Relaxed structures from a DFT study of cyclo[C(CHCH3)CHCH(O)CHCHCH] adsorbed on Mo(111)

They can include metastable forms and reference structures, such as a clean host or a free molecule. Learned potentials proposed many of the starting structures, and made any amorphous part.

A slab (C8H9Mo84O), relaxed in rev-vdW-DF2 with the first 42 atoms held:
102
Lattice="11.7814 0 0 -5.8907 10.203 0 0 0 27.5" pbc="T T F"
Mo 9.257 0.486 6
Mo 1.683 1.943 6
Mo 5.891 3.401 6
Mo -1.683 4.859 6
Mo 2.525 6.316 6
Mo 6.732 7.774 6
Mo -0.841 9.231 6
Mo 6.732 0.972 6.909
Mo -0.841 2.429 6.909
Mo 3.366 3.887 6.909
Mo 7.574 5.344 6.909
Mo 0 6.802 6.909
Mo 4.208 8.26 6.909
Mo -3.366 9.717 6.909
Mo 0 0 7.818
Mo 4.208 1.458 7.818
Mo 8.415 2.915 7.818
Mo 0.842 4.373 7.818
Mo 5.049 5.83 7.818
Mo -2.525 7.288 7.818
Mo 1.683 8.745 7.818
Mo 9.257 0.486 8.727
Mo 1.683 1.943 8.727
Mo 5.891 3.401 8.727
Mo -1.683 4.859 8.727
Mo 2.525 6.316 8.727
Mo 6.732 7.774 8.727
Mo -0.841 9.231 8.727
Mo 6.732 0.972 9.636
Mo -0.841 2.429 9.636
Mo 3.366 3.887 9.636
Mo 7.574 5.344 9.636
Mo 0 6.802 9.636
Mo 4.208 8.26 9.636
Mo -3.366 9.717 9.636
Mo 0 0 10.545
Mo 4.208 1.458 10.545
Mo 8.415 2.915 10.545
Mo 0.842 4.373 10.545
Mo 5.049 5.83 10.545
Mo -2.525 7.288 10.545
Mo 1.683 8.745 10.545
Mo 9.259 0.48 11.471
Mo 1.68 1.942 11.476
Mo 5.89 3.396 11.462
Mo -1.681 4.855 11.462
Mo 2.517 6.314 11.462
Mo 6.732 7.782 11.466
Mo -0.845 9.24 11.466
Mo 6.73 0.965 12.384
Mo -0.829 2.418 12.404
Mo 3.369 3.874 12.388
Mo 7.57 5.342 12.368
Mo -0.014 6.809 12.366
Mo 4.204 8.252 12.383
Mo -3.374 9.722 12.394
Mo 4.186 1.491 13.314
Mo 8.433 2.911 13.298
Mo 0.837 4.372 13.309
Mo 5.036 5.826 13.265
Mo -2.517 7.291 13.288
Mo 1.693 8.739 13.297
Mo 5.855 10.176 13.324
Mo 2.53 6.295 14.136
Mo 9.229 0.465 14.247
Mo 5.892 3.395 14.217
Mo -1.674 4.867 14.222
Mo 6.725 7.764 14.207
Mo 1.677 1.954 14.275
Mo -0.831 9.233 14.256
Mo 6.711 1.023 15.016
Mo -0.826 2.405 15.05
Mo 7.583 5.335 14.996
Mo -3.395 9.716 15.009
Mo -0.024 6.797 15.074
Mo 3.336 3.937 15.19
Mo 4.2 8.216 15.207
Mo 8.434 2.924 15.744
Mo -2.584 7.314 15.737
Mo 4.204 1.416 15.755
Mo 0.844 4.411 15.813
Mo 5.189 5.78 15.808
Mo 1.592 8.82 15.763
Mo 5.831 10.153 15.835
O 0.584 6.13 17.028
C 2.72 7.428 17.17
C 2.568 4.839 17.367
C 4.181 7.34 17.429
C 4.875 8.664 17.489
C 1.909 6.2 17.614
C 4.011 4.837 17.656
H 6.853 7.814 17.847
H 2.343 8.319 17.769
H -4.881 9.57 17.764
C 4.711 6.08 17.912
H 4.211 9.419 17.95
H 2.05 4.056 17.965
H 4.44 3.946 18.122
C 6.262 8.706 18.105
H 5.653 6.05 18.467
H 1.75 6.308 18.71
H 6.213 8.822 19.202

A slab (C8H9Mo84O), relaxed in rev-vdW-DF2 with the first 42 atoms held:
102
Lattice="11.7814 0 0 -5.8907 10.203 0 0 0 27.5" pbc="T T F"
Mo 9.257 0.486 6
Mo 1.683 1.943 6
Mo 5.891 3.401 6
Mo -1.683 4.859 6
Mo 2.525 6.316 6
Mo 6.732 7.774 6
Mo -0.841 9.231 6
Mo 6.732 0.972 6.909
Mo -0.841 2.429 6.909
Mo 3.366 3.887 6.909
Mo 7.574 5.344 6.909
Mo 0 6.802 6.909
Mo 4.208 8.26 6.909
Mo -3.366 9.717 6.909
Mo 0 0 7.818
Mo 4.208 1.458 7.818
Mo 8.415 2.915 7.818
Mo 0.842 4.373 7.818
Mo 5.049 5.83 7.818
Mo -2.525 7.288 7.818
Mo 1.683 8.745 7.818
Mo 9.257 0.486 8.727
Mo 1.683 1.943 8.727
Mo 5.891 3.401 8.727
Mo -1.683 4.859 8.727
Mo 2.525 6.316 8.727
Mo 6.732 7.774 8.727
Mo -0.841 9.231 8.727
Mo 6.732 0.972 9.636
Mo -0.841 2.429 9.636
Mo 3.366 3.887 9.636
Mo 7.574 5.344 9.636
Mo 0 6.802 9.636
Mo 4.208 8.26 9.636
Mo -3.366 9.717 9.636
Mo 0 0 10.545
Mo 4.208 1.458 10.545
Mo 8.415 2.915 10.545
Mo 0.842 4.373 10.545
Mo 5.049 5.83 10.545
Mo -2.525 7.288 10.545
Mo 1.683 8.745 10.545
Mo 9.257 0.49 11.467
Mo 1.681 1.945 11.469
Mo 5.889 3.399 11.47
Mo -1.681 4.856 11.465
Mo 2.524 6.313 11.464
Mo 6.737 7.773 11.462
Mo -0.843 9.231 11.467
Mo 6.721 0.97 12.408
Mo -0.837 2.421 12.399
Mo 3.372 3.875 12.353
Mo 7.568 5.337 12.381
Mo -0.005 6.79 12.389
Mo 4.209 8.261 12.382
Mo -3.354 9.717 12.354
Mo 4.183 1.463 13.29
Mo 8.412 2.918 13.302
Mo 0.86 4.369 13.315
Mo 5.024 5.808 13.293
Mo -2.528 7.298 13.3
Mo 1.678 8.747 13.297
Mo -5.871 10.197 13.305
Mo 1.709 1.94 14.226
Mo 2.522 6.314 14.22
Mo 6.718 7.759 14.2
Mo -0.869 9.264 14.244
Mo 9.245 0.497 14.251
Mo 5.85 3.376 14.259
Mo -1.689 4.86 14.264
Mo 6.729 0.969 15.035
Mo -0.828 2.409 15.025
Mo 7.537 5.351 15.013
Mo -0.008 6.798 15.02
Mo 4.216 8.277 15.01
Mo 3.337 3.918 15.113
Mo -3.389 9.684 15.08
Mo 8.439 2.929 15.739
Mo 1.689 8.736 15.732
Mo 0.799 4.418 15.793
Mo 5.106 5.908 15.78
Mo -2.52 7.209 15.759
Mo 5.88 10.155 15.806
Mo 4.133 1.41 15.94
O -4.201 9.656 17.041
H 1.331 2.031 17.234
C 2.924 4.123 17.362
C 2.344 1.707 17.515
H 3.527 6.214 17.596
C 3.298 2.726 17.722
H 1.862 4.291 17.718
H 4.868 5.007 17.873
H -1.693 9.101 17.902
C -1.98 10.158 17.857
C 2.451 0.291 17.978
C 4.633 2.31 18.039
C 3.776 5.21 18.004
C 4.906 0.917 18.119
H 5.438 3.026 18.198
H 5.934 0.593 18.291
H 1.996 0.075 18.97
H 3.656 5.285 19.101

A slab (C8H9Mo84O), relaxed in rev-vdW-DF2 with the first 42 atoms held:
102
Lattice="11.7814 0 0 -5.8907 10.203 0 0 0 27.5" pbc="T T F"
Mo 9.257 0.486 6
Mo 1.683 1.943 6
Mo 5.891 3.401 6
Mo -1.683 4.859 6
Mo 2.525 6.316 6
Mo 6.732 7.774 6
Mo -0.841 9.231 6
Mo 6.732 0.972 6.909
Mo -0.841 2.429 6.909
Mo 3.366 3.887 6.909
Mo 7.574 5.344 6.909
Mo 0 6.802 6.909
Mo 4.208 8.26 6.909
Mo -3.366 9.717 6.909
Mo 0 0 7.818
Mo 4.208 1.458 7.818
Mo 8.415 2.915 7.818
Mo 0.842 4.373 7.818
Mo 5.049 5.83 7.818
Mo -2.525 7.288 7.818
Mo 1.683 8.745 7.818
Mo 9.257 0.486 8.727
Mo 1.683 1.943 8.727
Mo 5.891 3.401 8.727
Mo -1.683 4.859 8.727
Mo 2.525 6.316 8.727
Mo 6.732 7.774 8.727
Mo -0.841 9.231 8.727
Mo 6.732 0.972 9.636
Mo -0.841 2.429 9.636
Mo 3.366 3.887 9.636
Mo 7.574 5.344 9.636
Mo 0 6.802 9.636
Mo 4.208 8.26 9.636
Mo -3.366 9.717 9.636
Mo 0 0 10.545
Mo 4.208 1.458 10.545
Mo 8.415 2.915 10.545
Mo 0.842 4.373 10.545
Mo 5.049 5.83 10.545
Mo -2.525 7.288 10.545
Mo 1.683 8.745 10.545
Mo 9.257 0.485 11.463
Mo 1.688 1.95 11.471
Mo 5.89 3.395 11.462
Mo -1.684 4.856 11.474
Mo 2.516 6.316 11.46
Mo 6.74 7.774 11.465
Mo -0.846 9.228 11.47
Mo 6.741 0.957 12.369
Mo -0.838 2.429 12.392
Mo 3.356 3.882 12.385
Mo 7.569 5.337 12.384
Mo -0.017 6.794 12.391
Mo 4.208 8.254 12.368
Mo -3.358 9.721 12.398
Mo 0.008 0.004 13.295
Mo 4.207 1.459 13.307
Mo 8.404 2.92 13.296
Mo 0.869 4.38 13.315
Mo 5.048 5.82 13.263
Mo -2.56 7.257 13.325
Mo 1.676 8.75 13.291
Mo 5.868 3.41 14.136
Mo 2.517 6.327 14.215
Mo 6.719 7.767 14.199
Mo -0.846 9.228 14.238
Mo 9.238 0.506 14.255
Mo 1.689 1.969 14.274
Mo -1.699 4.83 14.26
Mo -0.797 2.421 15.027
Mo -0.042 6.806 15.02
Mo 4.203 8.269 14.993
Mo -3.35 9.709 15.034
Mo 6.727 0.949 15.079
Mo 3.418 3.867 15.181
Mo 7.543 5.317 15.214
Mo 1.691 8.677 15.746
Mo 5.893 10.195 15.734
Mo 4.239 1.471 15.815
Mo 8.494 2.858 15.764
Mo 0.822 4.413 15.757
Mo 4.963 5.96 15.804
Mo -2.615 7.267 15.814
O 5.979 1.469 17.028
C 6.964 3.771 17.196
C 4.42 3.25 17.362
C 6.646 5.208 17.42
C 7.808 6.16 17.454
C 5.857 2.79 17.62
C 4.199 4.67 17.674
H 7.419 7.174 17.675
H 7.876 3.525 17.813
H 3.709 2.612 17.936
C 5.323 5.546 17.911
H 3.252 4.959 18.136
H -2.373 4.827 18.187
H -1.939 6.527 18.207
C -2.789 5.829 18.366
H 5.166 6.49 18.444
H 5.973 2.638 18.716
H -3.068 5.921 19.433

A slab (C8H9Mo84O), relaxed in rev-vdW-DF2 with the first 42 atoms held:
102
Lattice="11.7814 0 0 -5.8907 10.203 0 0 0 27.5" pbc="T T F"
Mo 9.257 0.486 6
Mo 1.683 1.943 6
Mo 5.891 3.401 6
Mo -1.683 4.859 6
Mo 2.525 6.316 6
Mo 6.732 7.774 6
Mo -0.841 9.231 6
Mo 6.732 0.972 6.909
Mo -0.841 2.429 6.909
Mo 3.366 3.887 6.909
Mo 7.574 5.344 6.909
Mo 0 6.802 6.909
Mo 4.208 8.26 6.909
Mo -3.366 9.717 6.909
Mo 0 0 7.818
Mo 4.208 1.458 7.818
Mo 8.415 2.915 7.818
Mo 0.842 4.373 7.818
Mo 5.049 5.83 7.818
Mo -2.525 7.288 7.818
Mo 1.683 8.745 7.818
Mo 9.257 0.486 8.727
Mo 1.683 1.943 8.727
Mo 5.891 3.401 8.727
Mo -1.683 4.859 8.727
Mo 2.525 6.316 8.727
Mo 6.732 7.774 8.727
Mo -0.841 9.231 8.727
Mo 6.732 0.972 9.636
Mo -0.841 2.429 9.636
Mo 3.366 3.887 9.636
Mo 7.574 5.344 9.636
Mo 0 6.802 9.636
Mo 4.208 8.26 9.636
Mo -3.366 9.717 9.636
Mo 0 0 10.545
Mo 4.208 1.458 10.545
Mo 8.415 2.915 10.545
Mo 0.842 4.373 10.545
Mo 5.049 5.83 10.545
Mo -2.525 7.288 10.545
Mo 1.683 8.745 10.545
Mo 9.256 0.484 11.47
Mo 1.686 1.941 11.47
Mo 5.887 3.405 11.468
Mo -1.685 4.854 11.463
Mo 2.52 6.318 11.468
Mo 6.727 7.769 11.461
Mo -0.838 9.235 11.464
Mo 6.736 0.97 12.383
Mo -0.846 2.423 12.399
Mo 3.36 3.891 12.39
Mo 7.575 5.331 12.387
Mo -0.012 6.802 12.391
Mo 4.189 8.244 12.392
Mo -3.359 9.721 12.377
Mo 11.778 -0.001 13.284
Mo 4.2 1.447 13.298
Mo 8.393 2.94 13.285
Mo 0.828 4.375 13.297
Mo 5.053 5.826 13.306
Mo -2.543 7.263 13.268
Mo 1.692 8.74 13.305
Mo 6.768 7.751 14.117
Mo 5.871 3.415 14.248
Mo -1.71 4.879 14.226
Mo -0.863 9.211 14.249
Mo 9.278 0.471 14.253
Mo 1.679 1.937 14.257
Mo 2.518 6.331 14.287
Mo 6.745 0.985 15.01
Mo -0.858 2.454 15.013
Mo 3.338 3.868 15.022
Mo -0.046 6.802 15.036
Mo 4.216 8.255 15.105
Mo -3.351 9.7 15.072
Mo 7.556 5.36 15.212
Mo -0.014 0.037 15.743
Mo 4.236 1.47 15.743
Mo 0.832 4.376 15.735
Mo 1.64 8.754 15.749
Mo 8.344 2.905 15.802
Mo 4.959 5.78 15.786
Mo -2.498 7.343 15.934
O 5.423 8.591 16.937
C 6.637 6.426 17.257
C -3.923 8.632 17.369
C 8.021 4.364 17.503
C 7.984 5.849 17.53
H -3.978 9.727 17.549
C 6.521 7.914 17.599
H 9.445 2.639 17.657
H 7.075 3.953 17.901
H 5.883 5.831 17.857
H -1.622 4.219 17.967
C 9.223 3.663 18.106
C -2.745 6.626 18.124
C -2.792 8.041 18.052
H -2.001 8.655 18.485
H -1.902 6.131 18.604
H 6.279 7.996 18.681
H 9.073 3.433 19.175

A slab (C8H9Mo84O), relaxed in rev-vdW-DF2 with the first 42 atoms held:
102
Lattice="11.7814 0 0 -5.8907 10.203 0 0 0 27.5" pbc="T T F"
Mo 9.257 0.486 6
Mo 1.683 1.943 6
Mo 5.891 3.401 6
Mo -1.683 4.859 6
Mo 2.525 6.316 6
Mo 6.732 7.774 6
Mo -0.841 9.231 6
Mo 6.732 0.972 6.909
Mo -0.841 2.429 6.909
Mo 3.366 3.887 6.909
Mo 7.574 5.344 6.909
Mo 0 6.802 6.909
Mo 4.208 8.26 6.909
Mo -3.366 9.717 6.909
Mo 0 0 7.818
Mo 4.208 1.458 7.818
Mo 8.415 2.915 7.818
Mo 0.842 4.373 7.818
Mo 5.049 5.83 7.818
Mo -2.525 7.288 7.818
Mo 1.683 8.745 7.818
Mo 9.257 0.486 8.727
Mo 1.683 1.943 8.727
Mo 5.891 3.401 8.727
Mo -1.683 4.859 8.727
Mo 2.525 6.316 8.727
Mo 6.732 7.774 8.727
Mo -0.841 9.231 8.727
Mo 6.732 0.972 9.636
Mo -0.841 2.429 9.636
Mo 3.366 3.887 9.636
Mo 7.574 5.344 9.636
Mo 0 6.802 9.636
Mo 4.208 8.26 9.636
Mo -3.366 9.717 9.636
Mo 0 0 10.545
Mo 4.208 1.458 10.545
Mo 8.415 2.915 10.545
Mo 0.842 4.373 10.545
Mo 5.049 5.83 10.545
Mo -2.525 7.288 10.545
Mo 1.683 8.745 10.545
Mo 9.263 0.478 11.474
Mo 1.681 1.948 11.477
Mo 5.889 3.396 11.465
Mo -1.685 4.853 11.467
Mo 2.521 6.318 11.46
Mo 6.734 7.776 11.46
Mo -0.848 9.234 11.464
Mo 6.735 0.957 12.388
Mo -0.836 2.419 12.411
Mo 3.366 3.883 12.386
Mo 7.575 5.333 12.376
Mo -0.012 6.789 12.359
Mo 4.206 8.26 12.394
Mo -3.379 9.72 12.379
Mo 4.189 1.48 13.312
Mo 8.418 2.909 13.302
Mo 0.84 4.38 13.296
Mo 5.045 5.843 13.265
Mo -2.517 7.273 13.296
Mo 1.683 8.736 13.29
Mo 5.874 10.173 13.304
Mo 9.266 0.482 14.246
Mo 5.889 3.392 14.228
Mo 2.534 6.315 14.152
Mo 6.726 7.75 14.189
Mo -0.869 9.229 14.213
Mo 1.649 1.978 14.276
Mo -1.641 4.849 14.261
Mo 6.729 0.959 15.017
Mo 7.571 5.337 15.005
Mo -3.402 9.713 15.004
Mo -0.854 2.386 15.055
Mo 3.393 3.918 15.107
Mo -0.007 6.795 15.073
Mo 4.167 8.239 15.215
Mo 8.412 2.907 15.742
Mo -2.597 7.279 15.744
Mo 4.196 1.412 15.751
Mo 0.907 4.377 15.805
Mo 5.111 5.752 15.818
Mo 1.597 8.752 15.781
Mo 5.924 10.08 15.843
O 0.658 7.305 17.04
C 2.943 7.83 17.323
C 2.203 5.344 17.413
C 4.346 7.465 17.497
C 5.328 8.582 17.505
C 3.651 5.053 17.634
H 6.351 8.193 17.639
C 1.864 6.81 17.696
H 11.24 0.612 17.821
H 2.72 8.796 17.84
C 4.617 6.103 17.906
H 3.882 4.09 18.097
H 1.607 4.69 18.105
C 5.074 9.835 18.334
H 5.55 5.863 18.428
H 4.016 9.981 18.591
H 1.664 6.904 18.786
H 5.678 9.845 19.256
